Relaxed structures from a DFT study of SiFI3 adsorbed on Si-terminated tetragonal WSi2(112)

They can include metastable forms and reference structures, such as a clean host or a free molecule. Learned potentials proposed many of the starting structures, and made any amorphous part.

A slab (FI3Si61W24), relaxed in rev-vdW-DF2 with the first 48 atoms held:
89
Lattice="12.8777 0 0 -3.2607 9.6582 0 0 0 27.5" pbc="T T F"
Si 3.079 3.092 6
Si 9.518 3.092 6
Si -0.154 6.311 6
Si 6.285 6.311 6
Si 3.051 9.531 6
Si 9.49 9.531 6
Si 5.51 2.3 6.67
Si 11.949 2.3 6.67
Si 2.276 5.519 6.67
Si 8.715 5.519 6.67
Si -0.957 8.739 6.67
Si 5.482 8.739 6.67
W 1.479 1.485 7.322
W 7.918 1.485 7.322
W 4.685 4.705 7.322
W 11.124 4.705 7.322
W 1.451 7.924 7.322
W 7.89 7.924 7.322
Si 3.887 0.671 7.973
Si 10.326 0.671 7.973
Si 0.654 3.89 7.973
Si 7.093 3.89 7.973
Si 3.86 7.109 7.973
Si 10.299 7.109 7.973
Si 3.085 3.098 8.643
Si 9.524 3.098 8.643
Si -0.148 6.317 8.643
Si 6.29 6.317 8.643
Si 3.057 9.537 8.643
Si 9.496 9.537 8.643
W 5.493 2.283 9.294
W 11.932 2.283 9.294
W 2.26 5.503 9.294
W 8.699 5.503 9.294
W -0.973 8.722 9.294
W 5.465 8.722 9.294
Si 1.462 1.468 9.946
Si 7.901 1.468 9.946
Si 4.668 4.688 9.946
Si 11.107 4.688 9.946
Si 1.435 7.907 9.946
Si 7.874 7.907 9.946
Si 3.893 0.676 10.616
Si 10.332 0.676 10.616
Si 0.66 3.896 10.616
Si 7.099 3.896 10.616
Si 3.866 7.115 10.616
Si 10.304 7.115 10.616
W 3.077 3.088 11.271
W 9.514 3.092 11.273
W -0.156 6.31 11.27
W 6.283 6.307 11.27
W 3.047 9.528 11.267
W 9.491 9.527 11.28
Si 5.506 2.296 11.889
Si 11.94 2.308 11.851
Si 2.273 5.521 11.879
Si 8.711 5.516 11.89
Si -0.96 8.733 11.884
Si 5.471 8.74 11.861
Si 1.475 1.454 12.748
Si 7.897 1.455 12.773
Si 4.671 4.671 12.762
Si 11.105 4.678 12.77
Si 1.437 7.894 12.763
Si 7.879 7.89 12.757
W 3.915 0.703 13.182
W 10.356 0.705 13.164
W 0.685 3.922 13.177
W 7.122 3.922 13.179
W 3.889 7.143 13.182
W 10.33 7.139 13.182
Si 9.521 3.048 13.894
Si 3.088 3.05 13.887
Si -0.144 6.269 13.886
Si 6.298 6.262 13.883
Si 3.055 9.495 13.881
Si 9.493 9.475 13.9
Si -0.716 2.191 14.324
Si 5.698 8.646 14.336
Si 5.697 2.224 14.417
Si 2.476 5.431 14.384
Si 8.907 5.431 14.416
Si -0.764 8.655 14.393
I 8.056 1.284 17.227
I 7.725 8.047 17.3
I 11.947 2.293 17.517
Si 10.24 0.587 18.102
F 10.172 0.545 19.701

A slab (FI3Si61W24), relaxed in rev-vdW-DF2 with the first 48 atoms held:
89
Lattice="12.8777 0 0 -3.2607 9.6582 0 0 0 27.5" pbc="T T F"
Si 3.079 3.092 6
Si 9.518 3.092 6
Si -0.154 6.311 6
Si 6.285 6.311 6
Si 3.051 9.531 6
Si 9.49 9.531 6
Si 5.51 2.3 6.67
Si 11.949 2.3 6.67
Si 2.276 5.519 6.67
Si 8.715 5.519 6.67
Si -0.957 8.739 6.67
Si 5.482 8.739 6.67
W 1.479 1.485 7.322
W 7.918 1.485 7.322
W 4.685 4.705 7.322
W 11.124 4.705 7.322
W 1.451 7.924 7.322
W 7.89 7.924 7.322
Si 3.887 0.671 7.973
Si 10.326 0.671 7.973
Si 0.654 3.89 7.973
Si 7.093 3.89 7.973
Si 3.86 7.109 7.973
Si 10.299 7.109 7.973
Si 3.085 3.098 8.643
Si 9.524 3.098 8.643
Si -0.148 6.317 8.643
Si 6.29 6.317 8.643
Si 3.057 9.537 8.643
Si 9.496 9.537 8.643
W 5.493 2.283 9.294
W 11.932 2.283 9.294
W 2.26 5.503 9.294
W 8.699 5.503 9.294
W -0.973 8.722 9.294
W 5.465 8.722 9.294
Si 1.462 1.468 9.946
Si 7.901 1.468 9.946
Si 4.668 4.688 9.946
Si 11.107 4.688 9.946
Si 1.435 7.907 9.946
Si 7.874 7.907 9.946
Si 3.893 0.676 10.616
Si 10.332 0.676 10.616
Si 0.66 3.896 10.616
Si 7.099 3.896 10.616
Si 3.866 7.115 10.616
Si 10.304 7.115 10.616
W 3.079 3.089 11.277
W 9.515 3.09 11.269
W -0.157 6.311 11.274
W 6.283 6.308 11.269
W 3.048 9.529 11.268
W 9.488 9.528 11.27
Si 5.506 2.297 11.887
Si 11.941 2.298 11.883
Si 2.269 5.522 11.868
Si 8.71 5.518 11.885
Si -0.962 8.738 11.884
Si 5.479 8.739 11.88
Si 1.463 1.455 12.76
Si 7.904 1.457 12.765
Si 4.679 4.677 12.757
Si 11.107 4.674 12.764
Si 1.438 7.898 12.765
Si 7.876 7.894 12.767
W 3.918 0.704 13.182
W 10.356 0.703 13.18
W 0.68 3.92 13.165
W 7.123 3.922 13.18
W 3.892 7.146 13.165
W 10.328 7.142 13.181
Si 3.078 3.048 13.896
Si 9.528 3.054 13.884
Si -0.144 6.265 13.893
Si 6.29 6.276 13.885
Si 3.063 9.491 13.885
Si 9.499 9.493 13.886
Si -0.728 2.221 14.394
Si 5.698 2.223 14.402
Si 2.482 5.432 14.356
Si 8.905 5.441 14.398
Si -0.76 8.653 14.393
Si 5.661 8.665 14.388
I 5.332 5.629 17.403
I 2.483 8.541 17.455
I 1.439 4.655 17.563
Si 3.132 6.312 18.227
F 3.189 6.341 19.826

A slab (FI3Si61W24), relaxed in rev-vdW-DF2 with the first 48 atoms held:
89
Lattice="12.8777 0 0 -3.2607 9.6582 0 0 0 27.5" pbc="T T F"
Si 3.079 3.092 6
Si 9.518 3.092 6
Si -0.154 6.311 6
Si 6.285 6.311 6
Si 3.051 9.531 6
Si 9.49 9.531 6
Si 5.51 2.3 6.67
Si 11.949 2.3 6.67
Si 2.276 5.519 6.67
Si 8.715 5.519 6.67
Si -0.957 8.739 6.67
Si 5.482 8.739 6.67
W 1.479 1.485 7.322
W 7.918 1.485 7.322
W 4.685 4.705 7.322
W 11.124 4.705 7.322
W 1.451 7.924 7.322
W 7.89 7.924 7.322
Si 3.887 0.671 7.973
Si 10.326 0.671 7.973
Si 0.654 3.89 7.973
Si 7.093 3.89 7.973
Si 3.86 7.109 7.973
Si 10.299 7.109 7.973
Si 3.085 3.098 8.643
Si 9.524 3.098 8.643
Si -0.148 6.317 8.643
Si 6.29 6.317 8.643
Si 3.057 9.537 8.643
Si 9.496 9.537 8.643
W 5.493 2.283 9.294
W 11.932 2.283 9.294
W 2.26 5.503 9.294
W 8.699 5.503 9.294
W -0.973 8.722 9.294
W 5.465 8.722 9.294
Si 1.462 1.468 9.946
Si 7.901 1.468 9.946
Si 4.668 4.688 9.946
Si 11.107 4.688 9.946
Si 1.435 7.907 9.946
Si 7.874 7.907 9.946
Si 3.893 0.676 10.616
Si 10.332 0.676 10.616
Si 0.66 3.896 10.616
Si 7.099 3.896 10.616
Si 3.866 7.115 10.616
Si 10.304 7.115 10.616
W 3.08 3.088 11.28
W 9.513 3.089 11.267
W -0.158 6.312 11.273
W 6.283 6.307 11.271
W 3.05 9.529 11.27
W 9.488 9.527 11.27
Si 5.507 2.295 11.884
Si 11.937 2.302 11.861
Si 2.268 5.528 11.851
Si 8.712 5.516 11.889
Si -0.96 8.735 11.89
Si 5.478 8.74 11.879
Si 4.681 4.673 12.748
Si 1.468 1.452 12.757
Si 7.903 1.455 12.763
Si 11.103 4.674 12.773
Si 1.433 7.897 12.771
Si 7.876 7.891 12.762
W 3.918 0.7 13.182
W 10.356 0.704 13.182
W 0.684 3.925 13.164
W 7.121 3.923 13.182
W 3.89 7.141 13.177
W 10.328 7.141 13.179
Si 3.082 3.037 13.9
Si 9.521 3.056 13.881
Si -0.151 6.267 13.894
Si 6.293 6.269 13.887
Si 3.061 9.489 13.886
Si 9.503 9.482 13.883
Si -0.714 2.208 14.336
Si 2.487 5.412 14.324
Si 5.701 2.217 14.394
Si 8.903 5.443 14.417
Si -0.768 8.652 14.416
Si 5.68 8.651 14.384
I 11.262 4.498 17.226
I 1.319 1.61 17.301
I 2.272 5.517 17.514
Si 0.57 3.808 18.101
F 0.502 3.768 19.7

A slab (FI3Si61W24), relaxed in rev-vdW-DF2 with the first 48 atoms held:
89
Lattice="12.8777 0 0 -3.2607 9.6582 0 0 0 27.5" pbc="T T F"
Si 3.079 3.092 6
Si 9.518 3.092 6
Si -0.154 6.311 6
Si 6.285 6.311 6
Si 3.051 9.531 6
Si 9.49 9.531 6
Si 5.51 2.3 6.67
Si 11.949 2.3 6.67
Si 2.276 5.519 6.67
Si 8.715 5.519 6.67
Si -0.957 8.739 6.67
Si 5.482 8.739 6.67
W 1.479 1.485 7.322
W 7.918 1.485 7.322
W 4.685 4.705 7.322
W 11.124 4.705 7.322
W 1.451 7.924 7.322
W 7.89 7.924 7.322
Si 3.887 0.671 7.973
Si 10.326 0.671 7.973
Si 0.654 3.89 7.973
Si 7.093 3.89 7.973
Si 3.86 7.109 7.973
Si 10.299 7.109 7.973
Si 3.085 3.098 8.643
Si 9.524 3.098 8.643
Si -0.148 6.317 8.643
Si 6.29 6.317 8.643
Si 3.057 9.537 8.643
Si 9.496 9.537 8.643
W 5.493 2.283 9.294
W 11.932 2.283 9.294
W 2.26 5.503 9.294
W 8.699 5.503 9.294
W -0.973 8.722 9.294
W 5.465 8.722 9.294
Si 1.462 1.468 9.946
Si 7.901 1.468 9.946
Si 4.668 4.688 9.946
Si 11.107 4.688 9.946
Si 1.435 7.907 9.946
Si 7.874 7.907 9.946
Si 3.893 0.676 10.616
Si 10.332 0.676 10.616
Si 0.66 3.896 10.616
Si 7.099 3.896 10.616
Si 3.866 7.115 10.616
Si 10.304 7.115 10.616
W 3.077 3.089 11.27
W 9.515 3.091 11.268
W -0.157 6.309 11.269
W 6.285 6.308 11.277
W 3.049 9.53 11.274
W 9.488 9.527 11.269
Si 5.504 2.299 11.884
Si 11.946 2.3 11.88
Si 2.269 5.517 11.882
Si 8.712 5.516 11.887
Si -0.962 8.737 11.885
Si 5.475 8.741 11.868
Si 1.465 1.455 12.767
Si 7.904 1.46 12.765
Si 4.668 4.674 12.76
Si 11.109 4.676 12.765
Si 1.435 7.894 12.764
Si 7.884 7.896 12.757
W 3.917 0.704 13.181
W 10.359 0.708 13.165
W 0.684 3.923 13.18
W 7.124 3.923 13.182
W 3.886 7.14 13.165
W 10.329 7.142 13.18
Si 3.087 3.055 13.886
Si 9.529 3.053 13.885
Si -0.144 6.273 13.884
Si 6.283 6.268 13.896
Si 3.062 9.484 13.893
Si 9.496 9.496 13.885
Si -0.751 2.226 14.388
Si 5.706 2.215 14.393
Si 2.477 5.441 14.394
Si 8.903 5.443 14.402
Si -0.768 8.661 14.398
Si 5.687 8.652 14.356
I 8.927 2.111 17.447
I 8.527 8.87 17.413
I 4.637 7.881 17.563
Si 6.321 9.546 18.228
F 6.372 9.58 19.827

A slab (FI3Si61W24), relaxed in rev-vdW-DF2 with the first 48 atoms held:
89
Lattice="12.8777 0 0 -3.2607 9.6582 0 0 0 27.5" pbc="T T F"
Si 3.079 3.092 6
Si 9.518 3.092 6
Si -0.154 6.311 6
Si 6.285 6.311 6
Si 3.051 9.531 6
Si 9.49 9.531 6
Si 5.51 2.3 6.67
Si 11.949 2.3 6.67
Si 2.276 5.519 6.67
Si 8.715 5.519 6.67
Si -0.957 8.739 6.67
Si 5.482 8.739 6.67
W 1.479 1.485 7.322
W 7.918 1.485 7.322
W 4.685 4.705 7.322
W 11.124 4.705 7.322
W 1.451 7.924 7.322
W 7.89 7.924 7.322
Si 3.887 0.671 7.973
Si 10.326 0.671 7.973
Si 0.654 3.89 7.973
Si 7.093 3.89 7.973
Si 3.86 7.109 7.973
Si 10.299 7.109 7.973
Si 3.085 3.098 8.643
Si 9.524 3.098 8.643
Si -0.148 6.317 8.643
Si 6.29 6.317 8.643
Si 3.057 9.537 8.643
Si 9.496 9.537 8.643
W 5.493 2.283 9.294
W 11.932 2.283 9.294
W 2.26 5.503 9.294
W 8.699 5.503 9.294
W -0.973 8.722 9.294
W 5.465 8.722 9.294
Si 1.462 1.468 9.946
Si 7.901 1.468 9.946
Si 4.668 4.688 9.946
Si 11.107 4.688 9.946
Si 1.435 7.907 9.946
Si 7.874 7.907 9.946
Si 3.893 0.676 10.616
Si 10.332 0.676 10.616
Si 0.66 3.896 10.616
Si 7.099 3.896 10.616
Si 3.866 7.115 10.616
Si 10.304 7.115 10.616
W 3.08 3.088 11.279
W 9.513 3.089 11.268
W -0.158 6.312 11.273
W 6.283 6.307 11.271
W 3.05 9.529 11.27
W 9.488 9.527 11.27
Si 5.507 2.295 11.884
Si 11.937 2.301 11.861
Si 2.268 5.528 11.851
Si 8.712 5.516 11.889
Si -0.961 8.735 11.89
Si 5.478 8.74 11.879
Si 4.681 4.673 12.748
Si 1.468 1.452 12.757
Si 7.903 1.455 12.763
Si 11.103 4.674 12.773
Si 1.433 7.897 12.77
Si 7.877 7.891 12.762
W 3.918 0.7 13.182
W 10.356 0.704 13.182
W 0.684 3.925 13.165
W 7.121 3.923 13.182
W 3.89 7.141 13.177
W 10.328 7.141 13.179
Si 3.082 3.037 13.9
Si 9.521 3.056 13.881
Si -0.151 6.266 13.894
Si 6.294 6.269 13.888
Si 3.061 9.488 13.886
Si 9.503 9.481 13.883
Si -0.713 2.207 14.336
Si 2.49 5.411 14.324
Si 5.704 2.215 14.393
Si 8.905 5.442 14.417
Si -0.764 8.65 14.415
Si 5.683 8.649 14.384
I 11.272 4.485 17.236
I 1.341 1.607 17.291
I 2.281 5.516 17.522
Si 0.585 3.797 18.103
F 0.52 3.749 19.702
